Relaxed structures from a DFT study of Ru(EtCp)2 adsorbed on fluorinated wurtzite ZnO(10-10), with 11.9 F per nm²

They can include metastable forms and reference structures, such as a clean host or a free molecule. Learned potentials proposed many of the starting structures, and made any amorphous part.

A slab (C14F48H18O72RuZn96, net moment 0.1 μB), relaxed in r2SCAN+rVV10 with the first 108 atoms held:
249
Lattice="13.9097 0 0 -5.8234 14.46 0 0 0 37" pbc="T T F"
F 13.657 0.016 5
F 5.731 2.426 5
F 11.716 4.836 5
F 3.79 7.246 5
F 9.775 9.656 5
F 1.849 12.066 5
F 2.727 1.533 5.566
F 8.711 3.943 5.566
F 0.785 6.353 5.566
F 6.77 8.763 5.566
F -1.156 11.173 5.566
F 4.829 13.583 5.566
Zn 1.245 0.408 6.164
Zn 7.229 2.818 6.164
Zn -0.696 5.228 6.164
Zn 5.288 7.638 6.164
Zn -2.637 10.048 6.164
Zn 3.347 12.458 6.164
Zn 4.421 1.987 6.353
Zn 10.405 4.397 6.353
Zn 2.48 6.807 6.353
Zn 8.464 9.217 6.353
Zn 0.539 11.627 6.353
Zn 6.523 14.037 6.353
O 8.132 1.248 6.753
O 0.207 3.658 6.753
O 6.191 6.068 6.753
O -1.734 8.478 6.753
O 4.25 10.888 6.753
O -3.675 13.298 6.753
F 5.126 0.111 6.923
F 11.11 2.521 6.923
F 3.185 4.931 6.923
F 9.169 7.341 6.923
F 1.244 9.751 6.923
F 7.228 12.161 6.923
Zn 7.046 0.009 7.645
O 13.606 0.582 7.563
Zn -0.88 2.418 7.645
O 5.681 2.992 7.563
Zn 5.105 4.829 7.645
O 11.665 5.402 7.563
Zn -2.821 7.239 7.645
O 3.74 7.812 7.563
Zn 3.163 9.649 7.645
O 9.724 10.222 7.563
Zn -4.762 12.059 7.645
O 1.798 12.632 7.563
Zn 9.713 1.339 7.679
Zn 1.788 3.749 7.679
Zn 7.772 6.159 7.679
Zn -0.153 8.569 7.679
Zn 5.831 10.979 7.679
Zn -2.094 13.389 7.679
F 2.922 2.118 7.988
F 8.906 4.528 7.988
F 0.981 6.938 7.988
F 6.965 9.348 7.988
F -0.961 11.758 7.988
F 5.024 14.168 7.988
Zn 13.888 0.024 9.412
Zn 5.962 2.434 9.412
Zn 11.947 4.844 9.412
Zn 4.021 7.254 9.412
Zn 10.005 9.664 9.412
Zn 2.08 12.074 9.412
O 6.696 0.603 9.505
O 12.681 3.013 9.505
O 4.755 5.423 9.505
O 10.739 7.833 9.505
O 2.814 10.243 9.505
O 8.798 12.653 9.505
O 9.691 1.833 9.573
O 1.766 4.242 9.573
O 7.75 6.652 9.573
O -0.175 9.062 9.573
O 5.809 11.473 9.573
O -2.116 13.883 9.573
Zn 3 1.22 9.766
Zn 8.985 3.63 9.766
Zn 1.059 6.04 9.766
Zn 7.043 8.45 9.766
Zn -0.882 10.86 9.766
Zn 5.102 13.27 9.766
Zn 8.406 0.615 10.447
Zn 11.454 1.827 10.44
Zn 0.481 3.025 10.447
Zn 3.529 4.237 10.44
Zn 6.465 5.435 10.447
Zn 9.513 6.647 10.44
Zn -1.46 7.845 10.447
Zn 1.588 9.057 10.44
Zn 4.524 10.255 10.447
Zn 7.572 11.467 10.44
Zn -3.401 12.665 10.447
Zn -0.353 13.877 10.44
O 12.227 0.025 10.519
O 1.209 1.193 10.48
O 4.302 2.435 10.519
O 7.193 3.603 10.48
O 10.286 4.845 10.519
O -0.732 6.013 10.48
O 2.361 7.255 10.519
O 5.252 8.423 10.48
O 8.345 9.665 10.519
O -2.673 10.833 10.48
O 0.42 12.075 10.519
O 3.311 13.243 10.48
O 5.279 0.013 12.317
Zn 1.427 0.598 12.342
O 11.267 2.417 12.316
Zn 7.412 3.006 12.341
O 3.338 4.825 12.318
Zn -0.513 5.409 12.339
O 9.322 7.237 12.317
Zn 5.474 7.821 12.339
O -1.706 8.408 12.348
O 1.397 9.65 12.311
Zn -2.456 10.236 12.338
O 4.285 10.822 12.344
O 7.382 12.059 12.317
Zn 3.533 12.649 12.341
O 8.163 1.179 12.35
Zn 4.527 1.829 12.371
O 0.237 3.582 12.351
Zn 10.518 4.233 12.372
O 6.22 5.993 12.351
Zn 2.586 6.639 12.371
Zn 8.568 9.052 12.37
Zn 0.647 11.466 12.369
O -3.648 13.229 12.35
Zn 6.631 13.874 12.37
Zn 9.961 1.201 13.05
Zn 8.019 6.016 13.047
Zn 0.095 8.428 13.036
Zn -1.852 13.261 13.049
Zn 2.033 3.613 13.059
Zn 6.079 10.842 13.052
O 2.74 1.805 13.223
O 8.729 4.213 13.218
O 0.795 6.622 13.22
O 6.782 9.034 13.222
O -1.145 11.452 13.209
O 4.845 13.855 13.222
O 13.664 0.584 13.348
O 5.739 2.998 13.346
O 3.799 7.814 13.338
O 9.777 10.231 13.337
O 1.854 12.646 13.336
Zn 6.936 0.012 13.417
Zn 12.921 2.412 13.421
Zn 4.993 4.824 13.423
O 11.727 5.406 13.352
Zn 10.983 7.231 13.409
Zn 3.063 9.642 13.394
Zn 9.037 12.06 13.417
F 7.928 6.896 14.848
F 0.015 9.316 14.83
F 9.879 2.069 14.852
F 1.939 4.495 14.858
F 5.994 11.708 14.856
F -1.94 14.114 14.864
Zn 2.753 1.317 15.107
Zn 8.743 3.716 15.101
Zn 0.796 6.14 15.106
Zn 6.784 8.547 15.108
Zn -1.128 10.958 15.084
Zn 4.865 13.367 15.108
Zn 6.084 2.389 15.191
Zn -1.835 4.802 15.199
Zn 4.143 7.215 15.186
Zn -3.791 9.62 15.171
O 2.797 10.207 15.245
Zn 2.209 12.045 15.175
Zn -5.72 14.434 15.19
O 6.662 0.548 15.284
O 12.645 2.962 15.279
O 4.712 5.374 15.284
O 10.704 7.782 15.271
O 8.771 12.593 15.287
F 12.088 0.071 15.907
F 4.157 2.481 15.899
F 10.141 4.889 15.898
F 2.206 7.324 15.868
F 8.203 9.693 15.905
F 0.282 12.103 15.894
O 1.206 1.197 16.093
O 7.191 3.618 16.082
O -0.74 6.03 16.12
O 5.234 8.448 16.094
O -2.666 10.821 16.087
O 3.316 13.251 16.093
Zn 9.415 6.758 16.431
Zn 1.527 9.199 16.406
Zn 11.379 1.945 16.469
Zn 3.452 4.354 16.473
Zn 7.509 11.574 16.473
Zn -0.421 13.98 16.454
Zn 6.267 5.185 16.646
Zn -1.679 7.614 16.64
Zn 4.335 10.047 16.62
Zn -3.587 12.405 16.646
Zn 8.215 0.362 16.654
Zn 0.282 2.767 16.651
F -0.144 8.7 17.244
F 9.695 1.477 17.285
F 1.772 3.87 17.285
F 7.742 6.304 17.282
F 5.827 11.122 17.291
F -2.083 13.478 17.298
F 12.691 2.389 17.835
F 4.784 4.752 17.834
F 10.717 7.178 17.816
F 2.813 9.688 17.802
F 8.85 11.94 17.835
F 0.904 14.356 17.833
H -2.379 9.905 18.169
H 1.794 6.253 18.286
H 0.146 10.818 18.442
H -0.643 6.401 18.656
H 3.36 6.953 18.732
H -0.475 12.35 19.015
C 2.418 6.568 19.126
C -2.328 9.982 19.246
H 1.572 8.527 19.318
C -0.133 11.363 19.351
H 2.636 5.68 19.722
C -0.685 6.645 19.707
H 1.887 12.016 19.713
C 1.71 7.644 19.948
H 9.72 8.95 19.924
C -1.305 10.672 19.967
C -3.298 9.504 20.175
H 11.181 5.959 20.285
C 1.076 11.534 20.259
C 0.388 7.194 20.479
C -1.779 6.377 20.582
Ru -1.409 8.523 20.62
H 1.438 10.571 20.623
H 2.341 7.961 20.783
H 0.838 12.161 21.12
C -1.627 10.581 21.357
C -2.865 9.877 21.485
C -0.059 7.282 21.833
C -1.391 6.77 21.9
H -1.05 10.993 22.17
H -3.375 9.661 22.411
H 0.524 7.655 22.661
H -1.996 6.696 22.791
